Relaxed structures from a DFT study of these cases:
- a 2-atom Cu cluster on bare InP(110)
- a single Cu adatom on bare InP(110)
- a 3-atom Cu cluster on bare InP(110)
- a 4-atom Cu cluster on bare InP(110)
- a 5-atom Cu cluster on bare InP(110)
- a 6-atom Cu cluster on bare InP(110)

They can include metastable forms and reference structures, such as a clean host or a free molecule. Learned potentials proposed many of the starting structures, and made any amorphous part.

A clean slab (30 In and 30 P atoms), relaxed in r2SCAN+rVV10 with the first 24 atoms held:
60
Lattice="12.4857 0 0 0 11.7716 0 0 0 27.3" pbc="T T F"
P 2.081 1.657 2.001
P 6.243 1.657 2.001
P 10.405 1.657 2.001
P 2.081 7.543 2.001
P 6.243 7.543 2.001
P 10.405 7.543 2.001
In 0 0.414 2.651
In 4.162 0.414 2.651
In 8.324 0.414 2.651
In 0 6.3 2.651
In 4.162 6.3 2.651
In 8.324 6.3 2.651
In 2.081 2.927 4.232
In 6.243 2.927 4.232
In 10.405 2.927 4.232
In 2.081 8.813 4.232
In 6.243 8.813 4.232
In 10.405 8.813 4.232
P 0 4.406 4.312
P 4.162 4.406 4.312
P 8.324 4.406 4.312
P 0 10.292 4.312
P 4.162 10.292 4.312
P 8.324 10.292 4.312
In 0 0.01 6.39
In 4.162 0.01 6.39
In 8.324 0.01 6.39
P 2.081 1.508 6.389
P 6.243 1.508 6.389
P 10.405 1.508 6.389
In 0 5.896 6.39
In 4.162 5.896 6.39
In 8.324 5.896 6.39
P 2.081 7.394 6.389
P 6.243 7.394 6.389
P 10.405 7.394 6.389
In 2.081 2.928 8.546
In 6.243 2.928 8.546
In 10.405 2.928 8.546
P 0 4.406 8.468
P 4.162 4.406 8.468
P 8.324 4.406 8.468
In 2.081 8.813 8.546
In 6.243 8.813 8.546
In 10.405 8.813 8.546
P 0 10.292 8.468
P 4.162 10.292 8.468
P 8.324 10.292 8.468
In 0 0.416 10.128
In 4.162 0.416 10.128
In 8.324 0.416 10.128
In 0 6.301 10.128
In 4.162 6.301 10.128
In 8.324 6.301 10.128
P 2.081 1.657 10.778
P 6.243 1.657 10.778
P 10.405 1.657 10.778
P 2.081 7.543 10.778
P 6.243 7.543 10.778
P 10.405 7.543 10.778

A slab (1 Cu, 30 In and 30 P atoms, net moment 1 μB), relaxed in r2SCAN+rVV10 with the first 24 atoms held:
61
Lattice="12.4857 0 0 0 11.7716 0 0 0 27.3" pbc="T T F"
P 2.081 1.657 2.001
P 6.243 1.657 2.001
P 10.405 1.657 2.001
P 2.081 7.543 2.001
P 6.243 7.543 2.001
P 10.405 7.543 2.001
In 0 0.414 2.651
In 4.162 0.414 2.651
In 8.324 0.414 2.651
In 0 6.3 2.651
In 4.162 6.3 2.651
In 8.324 6.3 2.651
In 2.081 2.927 4.232
In 6.243 2.927 4.232
In 10.405 2.927 4.232
In 2.081 8.813 4.232
In 6.243 8.813 4.232
In 10.405 8.813 4.232
P 0 4.406 4.312
P 4.162 4.406 4.312
P 8.324 4.406 4.312
P 0 10.292 4.312
P 4.162 10.292 4.312
P 8.324 10.292 4.312
P 10.409 1.425 6.316
P 2.096 1.499 6.383
P 6.24 1.51 6.393
In 4.17 5.91 6.389
In 8.313 5.915 6.384
In 12.479 5.925 6.399
P 2.088 7.396 6.393
P 6.246 7.423 6.407
P 10.395 7.408 6.398
In 0.041 11.754 6.39
In 4.169 11.766 6.401
In 8.293 11.753 6.398
In 10.37 2.924 8.331
In 2.068 2.946 8.51
In 6.227 2.971 8.52
P 4.144 4.427 8.467
P 8.32 4.424 8.461
P 12.471 4.414 8.473
P 0.024 10.249 8.452
P 4.155 10.288 8.488
P 8.366 10.326 8.512
In 2.082 8.744 8.594
In 6.263 8.846 8.58
In 10.429 8.776 8.588
In 0.103 0.364 10.084
In 4.192 0.435 10.119
In 8.308 0.509 10.11
In 4.147 6.306 10.162
In 8.355 6.317 10.154
Cu 11.674 3.605 10.573
In 12.467 6.085 10.585
P 10.512 1.655 10.689
P 2.104 1.688 10.763
P 6.245 1.735 10.78
P 2.07 7.515 10.822
P 6.25 7.528 10.775
P 10.4 7.575 10.814

A slab (1 Cu, 30 In and 30 P atoms, net moment 1 μB), relaxed in r2SCAN+rVV10 with the first 24 atoms held:
61
Lattice="12.4857 0 0 0 11.7716 0 0 0 27.3" pbc="T T F"
P 2.081 1.657 2.001
P 6.243 1.657 2.001
P 10.405 1.657 2.001
P 2.081 7.543 2.001
P 6.243 7.543 2.001
P 10.405 7.543 2.001
In 0 0.414 2.651
In 4.162 0.414 2.651
In 8.324 0.414 2.651
In 0 6.3 2.651
In 4.162 6.3 2.651
In 8.324 6.3 2.651
In 2.081 2.927 4.232
In 6.243 2.927 4.232
In 10.405 2.927 4.232
In 2.081 8.813 4.232
In 6.243 8.813 4.232
In 10.405 8.813 4.232
P 0 4.406 4.312
P 4.162 4.406 4.312
P 8.324 4.406 4.312
P 0 10.292 4.312
P 4.162 10.292 4.312
P 8.324 10.292 4.312
P 2.093 1.463 6.354
P 6.248 1.501 6.396
P 10.402 1.462 6.354
In 0.002 5.949 6.373
In 4.182 5.907 6.395
In 8.309 5.907 6.396
P 2.106 7.407 6.395
P 6.246 7.442 6.427
P 10.387 7.407 6.395
In 4.181 11.748 6.415
In 8.313 11.747 6.416
In 0.005 11.756 6.388
In 2.075 2.95 8.424
In 10.412 2.948 8.424
P 0.001 4.428 8.416
P 0.003 10.199 8.42
In 6.243 2.958 8.523
P 4.158 4.423 8.48
P 8.331 4.421 8.48
P 8.366 10.327 8.549
In 2.083 8.725 8.617
In 10.407 8.726 8.618
In 6.242 8.869 8.616
P 4.12 10.335 8.552
In 12.483 0.273 10.071
In 4.144 0.522 10.171
In 8.332 0.516 10.165
In 4.142 6.304 10.18
In 8.342 6.304 10.179
Cu 12.472 3.269 10.645
In -0.001 5.953 10.561
P 1.936 1.734 10.734
P 10.541 1.725 10.735
P 6.24 1.765 10.813
P 2.045 7.478 10.83
P 6.243 7.529 10.8
P 10.44 7.479 10.83

A slab (1 Cu, 30 In and 30 P atoms, net moment 1 μB), relaxed in r2SCAN+rVV10 with the first 24 atoms held:
61
Lattice="12.4857 0 0 0 11.7716 0 0 0 27.3" pbc="T T F"
P 2.081 1.657 2.001
P 6.243 1.657 2.001
P 10.405 1.657 2.001
P 2.081 7.543 2.001
P 6.243 7.543 2.001
P 10.405 7.543 2.001
In 0 0.414 2.651
In 4.162 0.414 2.651
In 8.324 0.414 2.651
In 0 6.3 2.651
In 4.162 6.3 2.651
In 8.324 6.3 2.651
In 2.081 2.927 4.232
In 6.243 2.927 4.232
In 10.405 2.927 4.232
In 2.081 8.813 4.232
In 6.243 8.813 4.232
In 10.405 8.813 4.232
P 0 4.406 4.312
P 4.162 4.406 4.312
P 8.324 4.406 4.312
P 0 10.292 4.312
P 4.162 10.292 4.312
P 8.324 10.292 4.312
P 2.08 1.454 6.349
P 6.257 1.464 6.353
P 10.409 1.499 6.395
In 8.342 5.912 6.391
In 12.47 5.91 6.394
In 4.16 5.955 6.368
P 2.06 7.409 6.395
P 6.265 7.405 6.393
P 10.407 7.44 6.426
In 8.343 11.748 6.414
In 12.473 11.748 6.411
In 4.173 11.756 6.387
In 2.078 2.945 8.406
In 6.234 2.951 8.422
P 4.162 4.424 8.405
P 4.169 10.202 8.42
In 10.399 2.964 8.516
P 0.005 4.421 8.475
P 8.315 4.423 8.47
P 0.041 10.327 8.541
P 8.285 10.333 8.546
In 2.087 8.734 8.614
In 6.247 8.727 8.612
In 10.403 8.872 8.613
In 4.176 0.279 10.071
In 12.478 0.522 10.144
In 8.294 0.523 10.164
In 0.018 6.308 10.173
In 8.303 6.302 10.173
Cu 3.96 3.293 10.566
In 4.157 5.963 10.557
P 2.207 1.698 10.732
P 6.103 1.747 10.728
P 10.395 1.767 10.8
P 2.111 7.488 10.824
P 6.209 7.477 10.825
P 10.403 7.526 10.793

A slab (1 Cu, 30 In and 30 P atoms, net moment 1 μB), relaxed in r2SCAN+rVV10 with the first 24 atoms held:
61
Lattice="12.4857 0 0 0 11.7716 0 0 0 27.3" pbc="T T F"
P 2.081 1.657 2.001
P 6.243 1.657 2.001
P 10.405 1.657 2.001
P 2.081 7.543 2.001
P 6.243 7.543 2.001
P 10.405 7.543 2.001
In 0 0.414 2.651
In 4.162 0.414 2.651
In 8.324 0.414 2.651
In 0 6.3 2.651
In 4.162 6.3 2.651
In 8.324 6.3 2.651
In 2.081 2.927 4.232
In 6.243 2.927 4.232
In 10.405 2.927 4.232
In 2.081 8.813 4.232
In 6.243 8.813 4.232
In 10.405 8.813 4.232
P 0 4.406 4.312
P 4.162 4.406 4.312
P 8.324 4.406 4.312
P 0 10.292 4.312
P 4.162 10.292 4.312
P 8.324 10.292 4.312
In 4.242 0.009 6.366
In 8.341 0.014 6.394
In 12.477 0.007 6.396
P 2.091 1.5 6.432
P 6.272 1.528 6.398
P 10.412 1.52 6.397
In 4.166 5.907 6.388
In 8.312 5.885 6.399
In 12.471 5.916 6.381
P 2.078 7.393 6.387
P 6.242 7.403 6.385
P 10.382 7.396 6.384
P 4.189 4.443 8.484
P 8.274 4.395 8.473
P 12.432 4.45 8.472
In 2.088 8.818 8.541
In 10.361 8.815 8.539
In 6.217 8.851 8.525
P 8.304 10.328 8.488
P 12.455 10.27 8.467
P 4.129 10.36 8.516
Cu 2.667 0.446 8.633
In 6.198 2.858 8.612
In 10.372 2.942 8.556
In 2.067 3.082 8.571
In 12.437 0.402 10.136
In 4.152 6.348 10.14
In 8.289 6.308 10.112
In 12.45 6.346 10.136
In 8.33 0.447 10.175
P 2.152 1.501 10.62
P 10.415 1.689 10.795
P 2.059 7.566 10.784
P 6.23 7.596 10.765
P 10.359 7.563 10.779
In 4.363 11.757 10.808
P 6.293 1.694 10.861

A clean slab (30 In and 30 P atoms), relaxed in PBEsol with the first 24 atoms held:
60
Lattice="12.4857 0 0 0 11.7716 0 0 0 27.3" pbc="T T F"
P 2.081 1.657 2.001
P 6.243 1.657 2.001
P 10.405 1.657 2.001
P 2.081 7.543 2.001
P 6.243 7.543 2.001
P 10.405 7.543 2.001
In 0 0.414 2.651
In 4.162 0.414 2.651
In 8.324 0.414 2.651
In 0 6.3 2.651
In 4.162 6.3 2.651
In 8.324 6.3 2.651
In 2.081 2.927 4.232
In 6.243 2.927 4.232
In 10.405 2.927 4.232
In 2.081 8.813 4.232
In 6.243 8.813 4.232
In 10.405 8.813 4.232
P 0 4.406 4.312
P 4.162 4.406 4.312
P 8.324 4.406 4.312
P 0 10.292 4.312
P 4.162 10.292 4.312
P 8.324 10.292 4.312
In 0 0.016 6.382
In 4.162 0.016 6.382
In 8.324 0.016 6.382
P 2.081 1.51 6.382
P 6.243 1.51 6.382
P 10.405 1.51 6.382
In 0 5.902 6.382
In 4.162 5.902 6.382
In 8.324 5.902 6.382
P 2.081 7.396 6.382
P 6.243 7.396 6.382
P 10.405 7.396 6.382
In 2.081 2.93 8.532
In 6.243 2.93 8.532
In 10.405 2.93 8.532
P 0 4.405 8.453
P 4.162 4.405 8.453
P 8.324 4.405 8.453
In 2.081 8.816 8.532
In 6.243 8.816 8.532
In 10.405 8.816 8.532
P 0 10.291 8.453
P 4.162 10.291 8.453
P 8.324 10.291 8.453
In 0 0.428 10.091
In 4.162 0.428 10.091
In 8.324 0.428 10.091
In 0 6.314 10.091
In 4.162 6.314 10.091
In 8.324 6.314 10.091
P 2.081 1.662 10.759
P 6.243 1.662 10.759
P 10.405 1.662 10.759
P 2.081 7.548 10.759
P 6.243 7.548 10.759
P 10.405 7.548 10.759

A slab (1 Cu, 30 In and 30 P atoms, net moment 1 μB), relaxed in PBEsol with the first 24 atoms held:
61
Lattice="12.4857 0 0 0 11.7716 0 0 0 27.3" pbc="T T F"
P 2.081 1.657 2.001
P 6.243 1.657 2.001
P 10.405 1.657 2.001
P 2.081 7.543 2.001
P 6.243 7.543 2.001
P 10.405 7.543 2.001
In 0 0.414 2.651
In 4.162 0.414 2.651
In 8.324 0.414 2.651
In 0 6.3 2.651
In 4.162 6.3 2.651
In 8.324 6.3 2.651
In 2.081 2.927 4.232
In 6.243 2.927 4.232
In 10.405 2.927 4.232
In 2.081 8.813 4.232
In 6.243 8.813 4.232
In 10.405 8.813 4.232
P 0 4.406 4.312
P 4.162 4.406 4.312
P 8.324 4.406 4.312
P 0 10.292 4.312
P 4.162 10.292 4.312
P 8.324 10.292 4.312
In 4.237 0.017 6.359
In 8.336 0.02 6.385
In 12.47 0.012 6.388
P 2.082 1.507 6.435
P 6.269 1.534 6.396
P 10.406 1.526 6.393
In 4.162 5.909 6.383
In 8.309 5.89 6.391
In 12.468 5.924 6.374
P 2.076 7.398 6.383
P 6.239 7.403 6.376
P 10.378 7.399 6.375
In 10.37 2.949 8.547
P 4.189 4.441 8.477
P 8.271 4.4 8.466
P 12.424 4.464 8.466
In 2.086 8.821 8.533
In 10.358 8.813 8.524
In 6.212 8.85 8.505
P 8.301 10.326 8.471
P 12.452 10.267 8.451
P 4.125 10.367 8.514
Cu 2.637 0.444 8.581
In 6.203 2.861 8.603
In 2.057 3.093 8.562
In 12.434 0.411 10.091
In 8.344 0.456 10.135
In 8.29 6.33 10.081
In 4.152 6.363 10.107
In 12.447 6.371 10.111
P 2.163 1.479 10.583
In 4.38 0.014 10.739
P 6.227 7.612 10.75
P 10.42 1.696 10.782
P 2.06 7.577 10.775
P 10.355 7.582 10.772
P 6.315 1.702 10.854

A clean slab (30 In and 30 P atoms), relaxed in rev-vdW-DF2 with the first 24 atoms held:
60
Lattice="12.4857 0 0 0 11.7716 0 0 0 27.3" pbc="T T F"
P 2.081 1.657 2.001
P 6.243 1.657 2.001
P 10.405 1.657 2.001
P 2.081 7.543 2.001
P 6.243 7.543 2.001
P 10.405 7.543 2.001
In 0 0.414 2.651
In 4.162 0.414 2.651
In 8.324 0.414 2.651
In 0 6.3 2.651
In 4.162 6.3 2.651
In 8.324 6.3 2.651
In 2.081 2.927 4.232
In 6.243 2.927 4.232
In 10.405 2.927 4.232
In 2.081 8.813 4.232
In 6.243 8.813 4.232
In 10.405 8.813 4.232
P 0 4.406 4.312
P 4.162 4.406 4.312
P 8.324 4.406 4.312
P 0 10.292 4.312
P 4.162 10.292 4.312
P 8.324 10.292 4.312
In 0 0.004 6.421
In 4.162 0.004 6.421
In 8.324 0.004 6.421
P 2.081 1.517 6.42
P 6.243 1.517 6.42
P 10.405 1.517 6.42
In 0 5.889 6.421
In 4.162 5.889 6.421
In 8.324 5.889 6.421
P 2.081 7.403 6.42
P 6.243 7.403 6.42
P 10.405 7.403 6.42
P 0 4.407 8.523
P 4.162 4.407 8.523
P 8.324 4.407 8.523
P 0 10.293 8.523
P 4.162 10.293 8.523
P 8.324 10.293 8.523
In 2.081 2.907 8.614
In 6.243 2.907 8.614
In 10.405 2.907 8.614
In 2.081 8.793 8.614
In 6.243 8.793 8.614
In 10.405 8.793 8.614
In 0 0.402 10.232
In 4.162 0.402 10.232
In 8.324 0.402 10.232
In 0 6.288 10.232
In 4.162 6.288 10.232
In 8.324 6.288 10.232
P 2.081 1.679 10.893
P 6.243 1.679 10.893
P 10.405 1.679 10.893
P 2.081 7.564 10.893
P 6.243 7.564 10.893
P 10.405 7.564 10.893

A slab (1 Cu, 30 In and 30 P atoms, net moment 1 μB), relaxed in rev-vdW-DF2 with the first 24 atoms held:
61
Lattice="12.4857 0 0 0 11.7716 0 0 0 27.3" pbc="T T F"
P 2.081 1.657 2.001
P 6.243 1.657 2.001
P 10.405 1.657 2.001
P 2.081 7.543 2.001
P 6.243 7.543 2.001
P 10.405 7.543 2.001
In 0 0.414 2.651
In 4.162 0.414 2.651
In 8.324 0.414 2.651
In 0 6.3 2.651
In 4.162 6.3 2.651
In 8.324 6.3 2.651
In 2.081 2.927 4.232
In 6.243 2.927 4.232
In 10.405 2.927 4.232
In 2.081 8.813 4.232
In 6.243 8.813 4.232
In 10.405 8.813 4.232
P 0 4.406 4.312
P 4.162 4.406 4.312
P 8.324 4.406 4.312
P 0 10.292 4.312
P 4.162 10.292 4.312
P 8.324 10.292 4.312
In 8.338 0.008 6.425
In 12.481 0.002 6.428
P 6.267 1.538 6.431
P 10.412 1.53 6.427
In 4.165 5.9 6.419
In 8.31 5.874 6.432
In 12.467 5.913 6.41
P 2.075 7.403 6.417
P 6.242 7.412 6.414
P 10.377 7.408 6.415
In 4.232 11.77 6.403
P 2.092 1.513 6.472
P 8.269 4.394 8.535
P 4.198 4.454 8.547
P 12.422 4.469 8.535
P 8.308 10.335 8.548
P 12.461 10.277 8.527
In 10.373 2.925 8.621
In 2.063 3.088 8.634
In 2.095 8.801 8.606
In 6.226 8.829 8.589
In 10.366 8.798 8.607
P 4.136 10.366 8.585
Cu 2.672 0.457 8.743
In 6.195 2.832 8.683
In 12.446 0.395 10.242
In 8.297 6.297 10.221
In 8.341 0.439 10.283
In 4.159 6.344 10.253
In 12.455 6.346 10.254
P 2.168 1.526 10.739
P 10.424 1.718 10.913
P 2.065 7.601 10.905
P 6.24 7.627 10.885
P 10.36 7.596 10.902
In 4.376 11.725 10.933
P 6.301 1.719 10.985

A slab (2 Cu, 30 In and 30 P atoms), relaxed in r2SCAN+rVV10 with the first 24 atoms held:
62
Lattice="12.4857 0 0 0 11.7716 0 0 0 27.3" pbc="T T F"
P 2.081 1.657 2.001
P 6.243 1.657 2.001
P 10.405 1.657 2.001
P 2.081 7.543 2.001
P 6.243 7.543 2.001
P 10.405 7.543 2.001
In 0 0.414 2.651
In 4.162 0.414 2.651
In 8.324 0.414 2.651
In 0 6.3 2.651
In 4.162 6.3 2.651
In 8.324 6.3 2.651
In 2.081 2.927 4.232
In 6.243 2.927 4.232
In 10.405 2.927 4.232
In 2.081 8.813 4.232
In 6.243 8.813 4.232
In 10.405 8.813 4.232
P 0 4.406 4.312
P 4.162 4.406 4.312
P 8.324 4.406 4.312
P 0 10.292 4.312
P 4.162 10.292 4.312
P 8.324 10.292 4.312
In 0.006 0.025 6.395
In 4.161 0.026 6.394
In 8.326 0.062 6.36
P 2.083 1.536 6.407
P 6.234 1.536 6.398
P 10.421 1.536 6.398
In 0.008 5.859 6.413
In 4.162 5.858 6.412
In 8.329 5.864 6.399
P 2.086 7.372 6.396
P 6.241 7.352 6.365
P 10.415 7.354 6.364
In 6.289 8.879 8.414
In 10.361 8.88 8.415
P 8.325 10.379 8.39
P 4.207 4.386 8.521
P 8.326 4.365 8.489
P 12.441 4.397 8.527
In 2.081 8.852 8.501
P 4.17 10.306 8.472
P 12.48 10.307 8.474
In 2.08 2.94 8.589
In 6.285 2.811 8.653
In 10.367 2.813 8.651
In 0.084 6.324 10.132
In 4.072 6.316 10.123
In 8.321 6.267 10.105
In 4.186 0.406 10.188
In 12.458 0.408 10.19
P 6.237 7.537 10.682
P 10.402 7.542 10.685
In 8.321 11.674 10.681
P 6.307 1.533 10.849
P 10.337 1.532 10.848
P 2.08 1.635 10.793
P 2.081 7.65 10.805
Cu 7.153 9.415 11.406
Cu 9.48 9.414 11.41

A slab (2 Cu, 30 In and 30 P atoms), relaxed in r2SCAN+rVV10 with the first 24 atoms held:
62
Lattice="12.4857 0 0 0 11.7716 0 0 0 27.3" pbc="T T F"
P 2.081 1.657 2.001
P 6.243 1.657 2.001
P 10.405 1.657 2.001
P 2.081 7.543 2.001
P 6.243 7.543 2.001
P 10.405 7.543 2.001
In 0 0.414 2.651
In 4.162 0.414 2.651
In 8.324 0.414 2.651
In 0 6.3 2.651
In 4.162 6.3 2.651
In 8.324 6.3 2.651
In 2.081 2.927 4.232
In 6.243 2.927 4.232
In 10.405 2.927 4.232
In 2.081 8.813 4.232
In 6.243 8.813 4.232
In 10.405 8.813 4.232
P 0 4.406 4.312
P 4.162 4.406 4.312
P 8.324 4.406 4.312
P 0 10.292 4.312
P 4.162 10.292 4.312
P 8.324 10.292 4.312
P 2.08 1.51 6.396
P 6.237 1.478 6.365
P 10.409 1.477 6.365
In 0.014 5.899 6.398
In 4.147 5.899 6.397
In 8.323 5.935 6.383
P 2.081 7.426 6.419
P 6.223 7.395 6.386
P 10.424 7.395 6.386
In 0.013 11.761 6.405
In 4.147 11.761 6.404
In 8.323 11.769 6.38
In 6.256 2.953 8.448
In 10.393 2.953 8.448
P 8.323 10.191 8.387
In 2.081 2.965 8.528
P 4.171 4.423 8.492
P 12.477 4.423 8.492
P 8.324 4.462 8.463
P 4.194 10.322 8.516
P 12.454 10.32 8.516
In 6.236 8.735 8.591
In 10.41 8.734 8.591
In 2.082 8.859 8.596
In 8.325 0.232 10.07
In 4.168 0.497 10.133
In 12.482 0.495 10.133
In 4.185 6.32 10.177
In 12.463 6.32 10.177
Cu 8.322 3.18 10.552
In 8.324 6.015 10.6
P 6.37 1.67 10.746
P 10.281 1.668 10.744
P 2.081 1.743 10.8
P 2.081 7.539 10.793
P 6.263 7.528 10.813
P 10.385 7.527 10.813
Cu 8.323 4.393 12.523

A slab (2 Cu, 30 In and 30 P atoms), relaxed in r2SCAN+rVV10 with the first 24 atoms held:
62
Lattice="12.4857 0 0 0 11.7716 0 0 0 27.3" pbc="T T F"
P 2.081 1.657 2.001
P 6.243 1.657 2.001
P 10.405 1.657 2.001
P 2.081 7.543 2.001
P 6.243 7.543 2.001
P 10.405 7.543 2.001
In 0 0.414 2.651
In 4.162 0.414 2.651
In 8.324 0.414 2.651
In 0 6.3 2.651
In 4.162 6.3 2.651
In 8.324 6.3 2.651
In 2.081 2.927 4.232
In 6.243 2.927 4.232
In 10.405 2.927 4.232
In 2.081 8.813 4.232
In 6.243 8.813 4.232
In 10.405 8.813 4.232
P 0 4.406 4.312
P 4.162 4.406 4.312
P 8.324 4.406 4.312
P 0 10.292 4.312
P 4.162 10.292 4.312
P 8.324 10.292 4.312
P 2.073 7.329 6.339
In 0 0.016 6.391
In 4.177 0.019 6.399
In 8.322 0.022 6.397
P 2.086 1.511 6.388
P 6.25 1.526 6.424
P 10.408 1.518 6.4
In 4.18 5.871 6.401
In 8.345 5.892 6.393
In 12.464 5.877 6.392
P 6.255 7.383 6.378
P 10.408 7.41 6.396
P 4.121 10.245 8.411
P 0.03 4.411 8.482
P 4.208 4.394 8.492
P 8.33 4.417 8.467
In 2.083 8.739 8.464
In 6.245 8.818 8.5
In 10.385 8.838 8.549
P 0.017 10.27 8.456
P 8.309 10.335 8.504
In 2.123 2.921 8.55
In 10.427 2.948 8.557
In 6.27 2.863 8.653
Cu 3.01 11.711 9.608
In 0.045 0.377 10.148
In 4.146 6.308 10.121
In 8.342 6.31 10.123
In 12.474 6.315 10.131
In 8.382 0.449 10.204
Cu 4.413 1.395 10.842
P 2.157 1.633 10.783
P 10.5 1.669 10.788
P 2.08 7.568 10.762
P 6.234 7.57 10.752
P 10.404 7.573 10.788
P 6.515 1.887 11.004
In 4.749 10.488 11.454

A slab (2 Cu, 30 In and 30 P atoms), relaxed in PBEsol with the first 24 atoms held:
62
Lattice="12.4857 0 0 0 11.7716 0 0 0 27.3" pbc="T T F"
P 2.081 1.657 2.001
P 6.243 1.657 2.001
P 10.405 1.657 2.001
P 2.081 7.543 2.001
P 6.243 7.543 2.001
P 10.405 7.543 2.001
In 0 0.414 2.651
In 4.162 0.414 2.651
In 8.324 0.414 2.651
In 0 6.3 2.651
In 4.162 6.3 2.651
In 8.324 6.3 2.651
In 2.081 2.927 4.232
In 6.243 2.927 4.232
In 10.405 2.927 4.232
In 2.081 8.813 4.232
In 6.243 8.813 4.232
In 10.405 8.813 4.232
P 0 4.406 4.312
P 4.162 4.406 4.312
P 8.324 4.406 4.312
P 0 10.292 4.312
P 4.162 10.292 4.312
P 8.324 10.292 4.312
In 8.323 0.071 6.345
In 0.003 0.035 6.383
In 4.157 0.035 6.383
P 2.08 1.539 6.402
P 6.229 1.539 6.393
P 10.416 1.539 6.394
In 0.003 5.866 6.403
In 4.158 5.867 6.402
In 8.323 5.872 6.391
P 2.08 7.372 6.387
P 6.236 7.355 6.358
P 10.41 7.353 6.358
In 6.286 8.882 8.404
In 10.362 8.882 8.403
P 8.324 10.378 8.368
P 4.209 4.393 8.507
P 8.323 4.364 8.476
P 12.439 4.389 8.506
In 2.081 8.859 8.48
P 4.169 10.307 8.452
P 12.479 10.307 8.451
In 6.281 2.816 8.642
In 10.365 2.816 8.643
In 2.081 2.947 8.577
In 0.093 6.338 10.084
In 4.069 6.339 10.086
In 8.324 6.29 10.065
In 4.186 0.415 10.152
In 12.462 0.415 10.151
In 8.324 11.683 10.628
P 6.239 7.541 10.669
P 10.409 7.541 10.668
P 6.31 1.528 10.835
P 10.338 1.528 10.836
P 2.081 1.638 10.774
P 2.081 7.666 10.78
Cu 7.16 9.421 11.321
Cu 9.487 9.42 11.321

A slab (2 Cu, 30 In and 30 P atoms), relaxed in rev-vdW-DF2 with the first 24 atoms held:
62
Lattice="12.4857 0 0 0 11.7716 0 0 0 27.3" pbc="T T F"
P 2.081 1.657 2.001
P 6.243 1.657 2.001
P 10.405 1.657 2.001
P 2.081 7.543 2.001
P 6.243 7.543 2.001
P 10.405 7.543 2.001
In 0 0.414 2.651
In 4.162 0.414 2.651
In 8.324 0.414 2.651
In 0 6.3 2.651
In 4.162 6.3 2.651
In 8.324 6.3 2.651
In 2.081 2.927 4.232
In 6.243 2.927 4.232
In 10.405 2.927 4.232
In 2.081 8.813 4.232
In 6.243 8.813 4.232
In 10.405 8.813 4.232
P 0 4.406 4.312
P 4.162 4.406 4.312
P 8.324 4.406 4.312
P 0 10.292 4.312
P 4.162 10.292 4.312
P 8.324 10.292 4.312
In 0.003 0.018 6.425
In 4.16 0.018 6.425
In 8.324 0.047 6.395
P 2.081 1.54 6.435
P 6.232 1.541 6.427
P 10.416 1.541 6.427
In 0.004 5.857 6.441
In 4.159 5.857 6.44
In 8.324 5.864 6.426
P 2.081 7.382 6.426
P 6.237 7.365 6.396
P 10.411 7.365 6.395
P 8.324 4.36 8.531
In 6.294 8.867 8.485
In 10.354 8.868 8.484
P 4.172 10.314 8.533
P 12.476 10.314 8.533
P 8.324 10.397 8.473
In 2.081 2.921 8.65
P 4.208 4.389 8.569
P 12.44 4.389 8.569
In 2.081 8.842 8.563
In 6.282 2.793 8.713
In 10.366 2.793 8.713
In 8.324 6.242 10.2
In 0.099 6.301 10.225
In 4.061 6.3 10.224
In 4.189 0.401 10.296
In 12.46 0.401 10.296
P 6.239 7.536 10.783
P 10.408 7.538 10.782
In 8.325 11.686 10.785
P 2.082 1.664 10.908
P 2.081 7.677 10.912
P 6.312 1.568 10.965
P 10.337 1.568 10.965
Cu 7.144 9.422 11.533
Cu 9.502 9.423 11.536

A slab (2 Cu, 30 In and 30 P atoms), relaxed in PBEsol with the first 24 atoms held:
62
Lattice="12.4857 0 0 0 11.7716 0 0 0 27.3" pbc="T T F"
P 2.081 1.657 2.001
P 6.243 1.657 2.001
P 10.405 1.657 2.001
P 2.081 7.543 2.001
P 6.243 7.543 2.001
P 10.405 7.543 2.001
In 0 0.414 2.651
In 4.162 0.414 2.651
In 8.324 0.414 2.651
In 0 6.3 2.651
In 4.162 6.3 2.651
In 8.324 6.3 2.651
In 2.081 2.927 4.232
In 6.243 2.927 4.232
In 10.405 2.927 4.232
In 2.081 8.813 4.232
In 6.243 8.813 4.232
In 10.405 8.813 4.232
P 0 4.406 4.312
P 4.162 4.406 4.312
P 8.324 4.406 4.312
P 0 10.292 4.312
P 4.162 10.292 4.312
P 8.324 10.292 4.312
In 8.324 -0.001 6.375
P 2.081 1.51 6.387
P 6.24 1.476 6.358
P 10.409 1.477 6.358
In 0.015 5.906 6.388
In 4.147 5.906 6.388
In 8.324 5.953 6.36
P 2.081 7.431 6.414
P 6.221 7.401 6.382
P 10.427 7.401 6.382
In 0.014 11.767 6.396
In 4.149 11.767 6.397
In 6.255 2.953 8.434
In 10.392 2.954 8.434
P 8.324 4.469 8.427
P 8.324 10.188 8.378
In 2.081 2.968 8.509
P 4.171 4.421 8.473
P 12.476 4.422 8.473
P 4.196 10.323 8.503
P 12.452 10.323 8.503
In 6.234 8.737 8.585
In 10.415 8.737 8.584
In 2.081 8.868 8.585
In 8.324 0.241 10.046
In 4.172 0.523 10.091
In 12.474 0.523 10.092
In 4.181 6.33 10.137
In 12.467 6.33 10.137
Cu 8.32 3.151 10.451
In 8.324 6.016 10.539
P 6.379 1.686 10.743
P 10.267 1.688 10.742
P 2.081 1.754 10.777
P 2.081 7.544 10.773
P 6.264 7.518 10.799
P 10.384 7.518 10.799
Cu 8.327 4.361 12.426
